Relaxed crystal structures

RuPt7 (Fm-3m), relaxed in r2SCAN:
{"group": "Fm-3m", "cell": {"a": 7.86}, "sites": [["Ru", "4a", 0, 0, 0], ["Pt", "4b", 0.5, 0.5, 0.5], ["Pt", "24d", 0, 0.25, 0.25]]}

RuPt7 (Fm-3m), relaxed in LDA:
{"group": "Fm-3m", "cell": {"a": 7.751}, "sites": [["Ru", "4a", 0, 0, 0], ["Pt", "4b", 0.5, 0.5, 0.5], ["Pt", "24d", 0, 0.25, 0.25]]}

PdPt7 (Fm-3m), relaxed in r2SCAN:
{"group": "Fm-3m", "cell": {"a": 7.867}, "sites": [["Pd", "4a", 0, 0, 0], ["Pt", "4b", 0.5, 0.5, 0.5], ["Pt", "24d", 0, 0.25, 0.25]]}

Pt7Ga (Fm-3m), relaxed in r2SCAN:
{"group": "Fm-3m", "cell": {"a": 7.855}, "sites": [["Pt", "4a", 0, 0, 0], ["Pt", "24d", 0, 0.25, 0.25], ["Ga", "4b", 0.5, 0.5, 0.5]]}
